Relaxed surfaces of Ti5N2 (C2/c)

Miller indices refer to the conventional cell with roughly a = 13.3 Å, b = 5.0 Å, c = 5.8 Å, beta = 104.3°. A slab's termination, or an adsorbate's site, needn't be the most stable one. Unless it was free, the lattice is the bulk crystal's, which may come from another functional.

A (510) slab (32 N and 80 Ti atoms), relaxed in r2SCAN with the first 58 atoms held:
112
Lattice="11.4577 0 0 -1.6049 14.0283 0 0 0 23.852" pbc="T T F"
N 1.39 1.666 6.998
N 7.119 1.666 6.998
Ti 0.511 3.445 7.017
Ti 6.24 3.445 7.017
N 4.49 4.1 7.079
N 10.219 4.1 7.079
Ti 5.342 0.658 7.223
Ti 11.071 0.658 7.223
Ti 2.12 9.008 7.235
Ti 7.849 9.008 7.235
N 3.813 10.147 7.164
N 9.541 10.147 7.164
Ti 1.058 6.343 7.318
Ti 6.787 6.343 7.318
Ti 2.756 11.867 7.3
Ti 8.485 11.867 7.3
Ti 3.178 2.711 7.409
Ti 8.907 2.711 7.409
Ti -0.748 8.522 7.445
Ti 4.98 8.522 7.445
Ti 2.467 0.036 7.485
Ti 8.196 0.036 7.485
Ti 3.848 5.842 7.489
Ti 9.577 5.842 7.489
Ti -0.19 11.235 7.575
Ti 5.539 11.235 7.575
N 2.594 13.536 8.422
N 8.323 13.536 8.422
N 0.935 7.946 8.474
N 6.664 7.946 8.474
Ti 1.144 1.855 9.257
Ti 6.873 1.855 9.257
Ti 1.995 4.61 9.291
Ti 7.723 4.61 9.291
Ti -1.371 13.01 9.344
Ti 4.358 13.01 9.344
Ti 3.705 10.143 9.419
Ti 9.434 10.143 9.419
Ti 4.949 4.011 9.463
Ti 10.678 4.011 9.463
N 3.782 5.71 9.495
N 9.511 5.71 9.495
Ti 2.629 7.419 9.526
Ti 8.358 7.419 9.526
N -0.287 11.275 9.608
N 5.442 11.275 9.608
Ti 3.952 1.105 9.708
Ti 9.681 1.105 9.708
Ti 0.83 9.566 9.723
Ti 6.558 9.566 9.723
Ti 1.463 12.363 9.676
Ti 7.192 12.363 9.676
Ti -0.248 6.886 9.79
Ti 5.481 6.886 9.79
N 0.871 3.431 10.576
N 6.6 3.431 10.576
N 2.562 9.097 10.776
N 8.291 9.097 10.776
Ti 2.604 2.963 11.629
Ti 8.333 2.963 11.629
Ti 3.681 5.642 11.561
Ti 9.409 5.643 11.562
Ti -0.519 11.425 11.645
Ti 5.21 11.424 11.645
Ti 1.969 0.167 11.677
Ti 7.698 0.167 11.677
N 3.72 1.254 11.744
N 9.449 1.254 11.744
Ti 0.804 5.109 11.826
Ti 6.533 5.109 11.826
Ti -0.272 2.385 11.933
Ti 5.457 2.386 11.933
N -0.348 6.818 11.857
N 5.38 6.817 11.857
Ti 4.212 8.515 11.892
Ti 9.942 8.516 11.891
Ti 3.199 13.547 12.008
Ti 8.926 13.547 12.007
Ti 1.437 7.919 12.06
Ti 7.167 7.918 12.06
Ti 2.29 10.673 12.095
Ti 8.019 10.673 12.095
N 2.498 4.584 12.878
N 8.227 4.584 12.878
N -0.767 13.021 12.929
N 4.963 13.021 12.93
Ti 3.622 1.295 13.777
Ti 9.352 1.294 13.777
Ti 4.181 4.007 13.908
Ti 9.91 4.006 13.907
Ti -0.414 6.684 13.863
Ti 5.317 6.686 13.863
Ti 0.253 9.819 13.941
Ti 5.986 9.816 13.941
Ti 0.965 12.493 13.867
Ti 6.694 12.493 13.867
Ti 2.376 6.186 14.032
Ti 8.105 6.185 14.036
Ti 0.676 0.661 14.053
Ti 6.404 0.661 14.052
Ti 1.312 3.521 14.117
Ti 7.041 3.523 14.117
Ti 3.819 11.869 14.128
Ti 9.548 11.872 14.128
N 5.349 2.382 14.188
N 11.078 2.381 14.188
N 4.668 8.43 14.262
N 10.399 8.427 14.271
Ti 2.919 9.083 14.336
Ti 8.65 9.084 14.336
N 2.04 10.864 14.354
N 7.771 10.862 14.356

A (100) slab with O added as an adsorbate (32 N, 1 O and 80 Ti atoms), relaxed in r2SCAN with the first 60 atoms held:
113
Lattice="-11.4577 0 0 -5.7289 -9.9736 0 0 0 27.5635" pbc="T T F"
Ti -10.093 -5.146 6.367
Ti -4.364 -5.146 6.367
Ti -12.957 -4.828 6.367
Ti -7.229 -4.828 6.367
Ti -14.695 -7.658 7.381
Ti -8.966 -7.658 7.381
Ti -11.898 -7.141 7.443
Ti -6.169 -7.141 7.443
Ti -9.033 -2.833 7.443
Ti -3.304 -2.833 7.443
Ti -11.83 -2.316 7.381
Ti -6.102 -2.316 7.381
N -13.086 -8.765 7.92
N -7.357 -8.765 7.92
N -10.222 -1.208 7.92
N -4.493 -1.208 7.92
N -10.189 -6.209 8.064
N -4.46 -6.209 8.064
N -13.053 -3.765 8.064
N -7.324 -3.765 8.064
Ti -11.381 -9.665 8.718
Ti -5.652 -9.665 8.718
Ti -8.517 -0.309 8.718
Ti -2.788 -0.309 8.718
Ti -14.209 -5.3 8.808
Ti -8.48 -5.3 8.808
Ti -11.345 -4.674 8.808
Ti -5.616 -4.674 8.808
Ti -13.164 -7.784 9.885
Ti -7.435 -7.784 9.885
Ti -10.296 -7.174 9.891
Ti -4.567 -7.174 9.891
Ti -7.432 -2.8 9.891
Ti -1.703 -2.8 9.891
Ti -10.3 -2.19 9.885
Ti -4.571 -2.19 9.885
N -11.464 -8.706 10.592
N -5.735 -8.706 10.592
N -8.599 -1.268 10.592
N -2.87 -1.268 10.592
N -14.319 -6.277 10.659
N -8.59 -6.277 10.659
N -11.455 -3.696 10.659
N -5.726 -3.696 10.659
Ti -15.509 -9.69 11.203
Ti -9.78 -9.69 11.203
Ti -12.606 -5.289 11.248
Ti -6.878 -5.289 11.248
Ti -9.742 -4.685 11.248
Ti -4.013 -4.685 11.248
Ti -6.915 -0.284 11.203
Ti -1.186 -0.284 11.203
Ti -11.63 -7.843 12.532
Ti -5.902 -7.843 12.532
Ti -14.495 -7.169 12.532
Ti -8.766 -7.169 12.532
Ti -11.63 -2.804 12.532
Ti -5.902 -2.804 12.532
Ti -8.766 -2.131 12.532
Ti -3.037 -2.131 12.532
Ti -10.657 -5.288 13.813
Ti -4.929 -5.283 13.818
Ti -13.519 -4.685 13.81
Ti -7.793 -4.679 13.812
Ti -13.476 -9.695 13.863
Ti -7.746 -9.697 13.859
Ti -10.605 -0.281 13.867
Ti -4.881 -0.281 13.857
N -14.667 -6.284 14.404
N -8.948 -6.275 14.398
N -11.803 -3.7 14.407
N -6.078 -3.694 14.409
N -11.799 -8.704 14.465
N -6.066 -8.711 14.462
N -8.927 -1.261 14.485
N -3.203 -1.269 14.469
Ti -7.247 -7.181 15.149
Ti -15.836 -7.785 15.17
Ti -10.104 -7.786 15.174
Ti -12.978 -7.186 15.194
Ti -10.104 -2.786 15.182
Ti -4.38 -2.783 15.185
Ti -7.231 -2.189 15.187
Ti -1.506 -2.198 15.182
Ti -9.059 -5.297 16.242
Ti -3.309 -5.265 16.222
Ti -11.866 -9.679 16.332
Ti -6.143 -9.678 16.336
Ti -11.907 -4.668 16.258
Ti -6.185 -4.67 16.26
Ti -3.277 -0.309 16.343
Ti -8.993 -0.266 16.368
N -13.066 -6.201 17.009
N -7.369 -6.199 16.966
N -10.199 -3.755 17.005
N -4.487 -3.784 17.038
N -10.174 -8.779 17.143
N -1.581 -1.218 17.145
N -15.892 -8.72 17.155
N -7.298 -1.208 17.155
Ti -5.71 -7.175 17.565
Ti -11.347 -7.138 17.591
Ti -8.482 -2.84 17.621
Ti -2.772 -2.839 17.611
Ti -8.58 -7.656 17.681
Ti -11.44 -2.327 17.696
Ti -5.701 -2.328 17.689
Ti -14.397 -7.487 17.869
Ti -7.461 -5.185 18.697
Ti -13.116 -5.149 18.73
Ti -4.438 -5.027 18.697
Ti -10.257 -4.847 18.688
O -14.55 -6.224 19.445

A (100) slab with O added as an adsorbate (32 N, 1 O and 80 Ti atoms), relaxed in r2SCAN with the first 60 atoms held:
113
Lattice="-11.4577 0 0 -5.7289 -9.9736 0 0 0 27.5635" pbc="T T F"
Ti -10.093 -5.146 6.367
Ti -4.364 -5.146 6.367
Ti -12.957 -4.828 6.367
Ti -7.229 -4.828 6.367
Ti -14.695 -7.658 7.381
Ti -8.966 -7.658 7.381
Ti -11.898 -7.141 7.443
Ti -6.169 -7.141 7.443
Ti -9.033 -2.833 7.443
Ti -3.304 -2.833 7.443
Ti -11.83 -2.316 7.381
Ti -6.102 -2.316 7.381
N -13.086 -8.765 7.92
N -7.357 -8.765 7.92
N -10.222 -1.208 7.92
N -4.493 -1.208 7.92
N -10.189 -6.209 8.064
N -4.46 -6.209 8.064
N -13.053 -3.765 8.064
N -7.324 -3.765 8.064
Ti -11.381 -9.665 8.718
Ti -5.652 -9.665 8.718
Ti -8.517 -0.309 8.718
Ti -2.788 -0.309 8.718
Ti -14.209 -5.3 8.808
Ti -8.48 -5.3 8.808
Ti -11.345 -4.674 8.808
Ti -5.616 -4.674 8.808
Ti -13.164 -7.784 9.885
Ti -7.435 -7.784 9.885
Ti -10.296 -7.174 9.891
Ti -4.567 -7.174 9.891
Ti -7.432 -2.8 9.891
Ti -1.703 -2.8 9.891
Ti -10.3 -2.19 9.885
Ti -4.571 -2.19 9.885
N -11.464 -8.706 10.592
N -5.735 -8.706 10.592
N -8.599 -1.268 10.592
N -2.87 -1.268 10.592
N -14.319 -6.277 10.659
N -8.59 -6.277 10.659
N -11.455 -3.696 10.659
N -5.726 -3.696 10.659
Ti -15.509 -9.69 11.203
Ti -9.78 -9.69 11.203
Ti -12.606 -5.289 11.248
Ti -6.878 -5.289 11.248
Ti -9.742 -4.685 11.248
Ti -4.013 -4.685 11.248
Ti -6.915 -0.284 11.203
Ti -1.186 -0.284 11.203
Ti -11.63 -7.843 12.532
Ti -5.902 -7.843 12.532
Ti -14.495 -7.169 12.532
Ti -8.766 -7.169 12.532
Ti -11.63 -2.804 12.532
Ti -5.902 -2.804 12.532
Ti -8.766 -2.131 12.532
Ti -3.037 -2.131 12.532
Ti -10.656 -5.287 13.812
Ti -4.921 -5.286 13.818
Ti -13.523 -4.68 13.813
Ti -7.788 -4.686 13.813
Ti -13.485 -9.694 13.857
Ti -7.755 -9.688 13.863
Ti -10.619 -0.285 13.864
Ti -4.885 -0.284 13.858
N -14.671 -6.282 14.41
N -8.945 -6.278 14.4
N -11.808 -3.699 14.408
N -6.073 -3.695 14.403
N -11.793 -8.705 14.46
N -6.071 -8.705 14.47
N -8.935 -1.268 14.472
N -3.203 -1.265 14.477
Ti -15.833 -7.79 15.176
Ti -10.104 -7.776 15.189
Ti -12.963 -7.177 15.152
Ti -7.241 -7.175 15.178
Ti -10.099 -2.8 15.17
Ti -4.367 -2.797 15.177
Ti -7.233 -2.191 15.177
Ti -1.5 -2.189 15.182
Ti -9.031 -5.283 16.24
Ti -11.892 -9.667 16.316
Ti -6.151 -9.661 16.346
Ti -3.338 -5.299 16.252
Ti -11.903 -4.685 16.253
Ti -6.182 -4.669 16.253
Ti -9.018 -0.304 16.349
Ti -3.285 -0.303 16.356
N -13.086 -6.188 16.902
N -7.336 -6.203 16.996
N -10.203 -3.773 16.996
N -4.473 -3.759 17.001
N -15.907 -8.756 17.147
N -10.191 -8.741 17.134
N -7.312 -1.198 17.15
N -1.58 -1.213 17.147
Ti -5.636 -7.148 17.62
Ti -8.493 -2.824 17.619
Ti -2.755 -2.838 17.632
Ti -8.591 -7.624 17.69
Ti -11.471 -7.232 17.734
Ti -11.417 -2.315 17.672
Ti -5.693 -2.303 17.674
Ti -14.252 -7.677 17.755
Ti -13.15 -5.314 18.721
Ti -7.435 -5.146 18.695
Ti -10.263 -4.834 18.692
Ti -4.584 -4.799 18.697
O -12.92 -7.234 19.128

A (112) slab with O added as an adsorbate (16 N, 1 O and 40 Ti atoms), relaxed in r2SCAN with the first 29 atoms held:
57
Lattice="7.0824 0 0 -2.2131 11.2869 0 0 0 23.8804" pbc="T T F"
N 1.485 4.368 6.762
N 1.451 0.597 7.035
Ti 6.522 0.941 7.147
N 4.83 5.185 7.097
Ti 0.874 7.77 7.135
Ti 2.847 5.575 7.167
Ti 4.554 3.166 7.317
Ti -0.997 9.907 7.267
Ti 1.752 2.565 7.356
Ti 3.518 0.415 7.488
Ti -0.25 4.851 7.475
Ti 5.224 7.166 7.461
Ti 3.229 9.309 7.554
N 5.029 1.527 8.377
N -0.484 8.365 8.455
Ti 1.312 0.585 9.281
Ti 4.764 5.099 9.35
Ti 1.007 9.527 9.346
Ti 6.449 2.69 9.401
N -0.219 4.69 9.495
Ti 2.805 7.217 9.476
Ti 5.612 0.009 9.635
Ti -0.009 6.739 9.594
N 3.095 9.257 9.555
Ti 1.856 4.486 9.711
Ti 3.651 2.089 9.829
Ti 5.139 8.912 9.772
N -0.058 1.156 10.693
N 3.306 5.606 10.687
Ti 1.401 2.274 11.647
Ti -0.403 4.657 11.554
Ti 2.97 9.131 11.606
Ti 4.73 6.748 11.718
Ti 3.253 0.026 11.765
N 5.023 8.792 11.821
N 3.467 2.069 11.895
Ti 5.567 1.688 12.031
Ti 3.861 4.076 11.978
Ti 0.043 8.541 12.012
Ti -1.788 10.844 11.964
Ti 1.932 6.2 12.098
N 1.539 9.716 12.946
N 5.286 5.247 12.985
Ti 4.857 8.679 13.813
Ti 3.475 1.906 13.921
Ti -0.292 6.358 13.882
Ti 2.982 10.887 13.901
Ti 1.489 4.217 14.019
Ti 5.719 3.647 14.084
Ti 1.989 8.161 14.123
Ti 0.103 10.356 14.131
Ti 3.799 5.866 14.223
Ti 0.346 1.3 14.255
N 5.464 1.629 14.288
N 1.778 6.185 14.34
O -1.974 10.605 14.325
N 1.771 2.444 14.68

A (112) slab with O added as an adsorbate (16 N, 1 O and 40 Ti atoms), relaxed in r2SCAN with the first 29 atoms held:
57
Lattice="7.0824 0 0 -2.2131 11.2869 0 0 0 23.8804" pbc="T T F"
N 1.485 4.368 6.762
N 1.451 0.597 7.035
Ti 6.522 0.941 7.147
N 4.83 5.185 7.097
Ti 0.874 7.77 7.135
Ti 2.847 5.575 7.167
Ti 4.554 3.166 7.317
Ti -0.997 9.907 7.267
Ti 1.752 2.565 7.356
Ti 3.518 0.415 7.488
Ti -0.25 4.851 7.475
Ti 5.224 7.166 7.461
Ti 3.229 9.309 7.554
N 5.029 1.527 8.377
N -0.484 8.365 8.455
Ti 1.312 0.585 9.281
Ti 4.764 5.099 9.35
Ti 1.007 9.527 9.346
Ti 6.449 2.69 9.401
N -0.219 4.69 9.495
Ti 2.805 7.217 9.476
Ti 5.612 0.009 9.635
Ti -0.009 6.739 9.594
N 3.095 9.257 9.555
Ti 1.856 4.486 9.711
Ti 3.651 2.089 9.829
Ti 5.139 8.912 9.772
N -0.058 1.156 10.693
N 3.306 5.606 10.687
Ti -0.4 4.673 11.554
Ti 2.988 9.125 11.594
Ti 1.398 2.267 11.653
Ti 4.723 6.754 11.719
Ti 3.282 0.02 11.772
N 5.04 8.791 11.833
N 3.471 2.069 11.889
Ti 5.573 1.679 12.034
Ti 3.869 4.074 11.967
Ti 0.012 8.568 12.017
Ti -1.777 10.837 11.962
Ti 1.937 6.208 12.095
N 1.546 9.685 12.947
N 5.287 5.239 12.985
Ti 3.48 1.928 13.906
Ti -0.295 6.336 13.896
Ti 4.891 8.73 13.893
Ti 1.502 4.234 13.999
Ti 2.902 10.874 13.989
Ti 5.73 3.625 14.087
Ti 0.096 10.362 14.145
Ti 0.371 1.298 14.222
Ti 3.79 5.861 14.183
Ti 1.958 8.215 14.249
N 5.458 1.591 14.295
N 1.759 6.223 14.346
N 1.772 2.447 14.641
O 3.41 9.234 15.002

A (100) slab (8 N and 20 Ti atoms), relaxed in RPBE with the first 18 atoms held:
28
Lattice="5.0413 0 0 0 5.7869 0 0 0 26.371" pbc="T T F"
Ti 0.243 1.369 6.31
Ti 4.799 4.262 6.31
Ti 2.84 2.459 7.38
Ti 2.201 5.353 7.38
N 1.257 1.268 8.045
N 3.784 4.162 8.045
Ti 4.714 0.092 8.768
Ti 0.327 2.985 8.768
Ti 2.187 1.154 9.917
Ti 2.854 4.047 9.917
N 1.299 2.887 10.663
N 3.742 5.78 10.663
Ti 4.741 1.71 11.276
Ti 0.3 4.603 11.276
Ti 2.157 2.702 12.595
Ti 2.884 5.595 12.595
Ti 0.3 0.8 13.913
Ti 4.741 3.694 13.913
N 1.288 2.533 14.512
N 3.753 5.426 14.512
Ti 2.856 1.402 15.221
Ti 2.185 4.296 15.221
Ti 0.379 2.398 16.411
Ti 4.662 5.292 16.411
N 3.838 1.289 17.215
N 1.203 4.182 17.215
Ti 2.214 0.156 17.611
Ti 2.827 3.05 17.611

A (100) slab with CO added as an adsorbate (1 C, 8 N, 1 O and 20 Ti atoms), relaxed in RPBE with the first 20 atoms held:
30
Lattice="5.0413 0 0 0 5.7869 0 0 0 26.371" pbc="T T F"
Ti 2.215 0.146 6.249
Ti 2.826 3.04 6.249
N 3.838 1.279 6.647
N 1.203 4.172 6.647
Ti 0.38 2.387 7.451
Ti 4.662 5.281 7.451
Ti 2.862 1.391 8.639
Ti 2.179 4.285 8.639
N 1.299 2.517 9.345
N 3.742 5.41 9.345
Ti 0.3 0.8 9.958
Ti 4.741 3.694 9.958
Ti 2.157 2.702 11.276
Ti 2.884 5.595 11.276
Ti 4.741 1.71 12.595
Ti 0.3 4.603 12.595
N 1.299 2.887 13.208
N 3.742 5.78 13.208
Ti 2.187 1.154 13.954
Ti 2.854 4.047 13.954
Ti 4.725 0.103 15.113
Ti 0.357 3.019 15.124
N 1.313 1.228 15.819
N 3.773 4.185 15.812
Ti 2.905 2.411 16.469
Ti 2.087 5.205 16.528
Ti 0.442 1.56 17.611
Ti 4.684 4.407 17.645
C 1.549 3.466 17.715
O 0.681 3.146 18.816

A (100) slab with CO added as an adsorbate (1 C, 8 N, 1 O and 20 Ti atoms), relaxed in RPBE with the first 20 atoms held:
30
Lattice="5.0413 0 0 0 5.7869 0 0 0 26.371" pbc="T T F"
Ti 2.215 0.146 6.249
Ti 2.826 3.04 6.249
N 3.838 1.279 6.647
N 1.203 4.172 6.647
Ti 0.38 2.387 7.451
Ti 4.662 5.281 7.451
Ti 2.862 1.391 8.639
Ti 2.179 4.285 8.639
N 1.299 2.517 9.345
N 3.742 5.41 9.345
Ti 0.3 0.8 9.958
Ti 4.741 3.694 9.958
Ti 2.157 2.702 11.276
Ti 2.884 5.595 11.276
Ti 4.741 1.71 12.595
Ti 0.3 4.603 12.595
N 1.299 2.887 13.208
N 3.742 5.78 13.208
Ti 2.187 1.154 13.954
Ti 2.854 4.047 13.954
Ti 4.72 0.118 15.116
Ti 0.362 3.022 15.107
N 1.313 1.242 15.818
N 3.779 4.182 15.78
Ti 2.899 2.407 16.514
Ti 2.101 5.245 16.597
Ti 0.435 1.509 17.585
Ti 4.619 4.331 17.611
C 1.441 3.424 17.816
O 2.74 3.813 18.208
